Relaxed structures: Pnma Sr2Sn(100) on P63mc ZnO(10-10)

1 cell of Sr2Sn(100) on 3 of ZnO(10-10), with [010] along [0001]; the film is strained by −2.8% and −3.8% in the plane and +3.3% along its normal. The learned potential PET-MAD placed the film on the substrate, for up to three pairs of terminations. DFT then relaxed up to 6 Å on each side of the interface, with the rest of the substrate held and the rest of the film rigid, and the same atoms of each slab alone.

The interface (48 O, 12 Sn, 24 Sr and 48 Zn atoms), relaxed in r2SCAN+rVV10:
132
Lattice="0 5.2019 0 -9.6961 0 0 0 0 60.48" pbc="T T F"
O -8.083 3.217 6.605
O -4.851 3.217 6.605
O -1.619 3.217 6.605
Zn -8.087 5.027 6.929
Zn -4.855 5.027 6.929
Zn -1.623 5.027 6.929
Zn -6.467 2.608 7.407
Zn -3.235 2.608 7.407
Zn -0.003 2.608 7.407
O -6.471 0.644 7.534
O -3.239 0.644 7.534
O -0.007 0.644 7.534
O -6.465 3.235 9.364
O -3.233 3.235 9.364
O -0.001 3.235 9.364
Zn -6.465 5.194 9.436
Zn -3.233 5.194 9.436
Zn -0.001 5.194 9.436
O -8.081 0.644 10.313
O -4.849 0.644 10.313
O -1.617 0.644 10.313
Zn -8.081 2.624 10.281
Zn -4.849 2.624 10.281
Zn -1.617 2.624 10.281
Zn -8.08 0.002 12.167
Zn -4.848 0.002 12.167
Zn -1.616 0.002 12.167
O -8.08 3.228 12.167
O -4.848 3.228 12.167
O -1.616 3.228 12.167
O -6.464 0.627 13.1
O -3.232 0.627 13.1
O 0 0.627 13.1
Zn -6.464 2.603 13.1
Zn -3.232 2.603 13.1
Zn 0 2.603 13.1
Zn -6.464 0.002 14.966
Zn -3.232 0.002 14.966
Zn 0 0.002 14.966
O -6.464 3.228 14.966
O -3.232 3.228 14.966
O 0 3.228 14.966
O -8.08 0.627 15.899
O -4.848 0.627 15.899
O -1.616 0.627 15.899
Zn -8.08 2.603 15.899
Zn -4.848 2.603 15.899
Zn -1.616 2.603 15.899
Zn -8.08 0.002 17.765
Zn -4.848 0.002 17.765
Zn -1.616 0.002 17.765
O -8.08 3.228 17.765
O -4.848 3.228 17.765
O -1.616 3.228 17.765
O -6.464 0.627 18.698
O -3.232 0.627 18.698
O 0 0.627 18.698
Zn -6.464 2.603 18.698
Zn -3.232 2.603 18.698
Zn 0 2.603 18.698
Zn -6.464 0.002 20.564
Zn -3.232 0.002 20.564
Zn 0 0.002 20.564
O -6.464 3.228 20.564
O -3.232 3.228 20.564
O 0 3.228 20.564
O -8.08 0.627 21.497
O -4.848 0.627 21.497
O -1.616 0.627 21.497
Zn -8.08 2.603 21.497
Zn -4.848 2.603 21.497
Zn -1.616 2.603 21.497
Zn -8.067 5.18 23.306
O -8.074 3.217 23.373
O -4.869 3.206 23.394
O -1.596 3.21 23.395
Zn -4.829 5.189 23.356
Zn -1.645 5.192 23.355
O -9.681 0.622 24.218
Zn -3.232 2.556 24.238
O -6.472 0.608 24.259
O -3.238 0.587 24.348
Zn -9.659 2.587 24.314
Zn -6.496 2.577 24.32
Zn -9.567 5.136 26.001
Zn -6.572 5.125 26.06
O -6.538 3.15 26.247
O -9.602 3.166 26.245
O -3.233 3.165 26.176
Zn -3.239 5.147 26.273
Zn -4.867 2.405 26.813
Zn -1.584 2.43 26.813
O -4.944 0.522 27.037
O -1.514 0.538 26.964
O -8.083 0.495 27.195
Zn -8.062 2.509 27.486
Sr -0.254 0.029 28.926
Sr -6.146 0.057 29.081
Sn -8.097 2.668 30.25
Sn -3.301 0.029 30.762
Sr -1.544 2.638 31.396
Sr -5.294 2.649 32.285
Sr -8.67 0.055 32.841
Sr -2.85 0.048 34.018
Sn -1.065 2.654 34.779
Sn -5.909 0.056 34.896
Sr -7.672 2.656 35.697
Sr -3.851 2.638 36.806
Sr -0.373 0.067 37.204
Sr -6.245 0.05 38.312
Sn -8.004 2.654 39.111
Sn -3.159 0.048 39.236
Sr -1.396 2.647 40.029
Sr -5.219 2.666 41.138
Sr -8.7 0.038 41.537
Sr -2.823 0.053 42.645
Sn -1.065 2.654 43.447
Sn -5.909 0.056 43.565
Sr -7.672 2.656 44.365
Sr -3.851 2.638 45.474
Sr -0.373 0.067 45.872
Sr -6.245 0.05 46.98
Sn -8.004 2.654 47.78
Sn -3.159 0.048 47.905
Sr -1.396 2.647 48.698
Sr -5.245 2.647 49.85
Sr -8.634 0.047 50.358
Sr -2.71 0.043 51.281
Sn -0.972 2.643 51.984
Sn -5.811 0.044 52.592
Sr -7.865 2.643 53.483
Sr -3.83 2.647 53.838

The strained slab of Pnma Sr2Sn(100) alone (12 Sn and 24 Sr atoms), relaxed in r2SCAN+rVV10:
36
Lattice="0 5.2019 0 -9.6961 0 0 0 0 38.4" pbc="T T F"
Sr -0.364 0.097 6.762
Sr -6.065 0.096 7.094
Sn -8.103 2.697 7.982
Sn -3.234 0.097 8.555
Sr -1.506 2.698 9.273
Sr -5.286 2.697 10.166
Sr -8.678 0.097 10.71
Sr -2.853 0.096 11.852
Sn -1.067 2.699 12.633
Sn -5.912 0.102 12.751
Sr -7.674 2.702 13.551
Sr -3.853 2.684 14.66
Sr -0.375 0.112 15.058
Sr -6.247 0.095 16.166
Sn -8.006 2.699 16.965
Sn -3.161 0.093 17.091
Sr -1.399 2.692 17.884
Sr -5.221 2.711 18.992
Sr -8.703 0.084 19.391
Sr -2.825 0.098 20.499
Sn -1.067 2.699 21.302
Sn -5.912 0.102 21.419
Sr -7.674 2.702 22.22
Sr -3.853 2.684 23.328
Sr -0.375 0.112 23.727
Sr -6.247 0.095 24.835
Sn -8.006 2.699 25.634
Sn -3.161 0.093 25.759
Sr -1.399 2.692 26.552
Sr -5.247 2.693 27.704
Sr -8.636 0.092 28.212
Sr -2.712 0.088 29.135
Sn -0.974 2.689 29.838
Sn -5.813 0.089 30.446
Sr -7.867 2.689 31.337
Sr -3.832 2.692 31.692
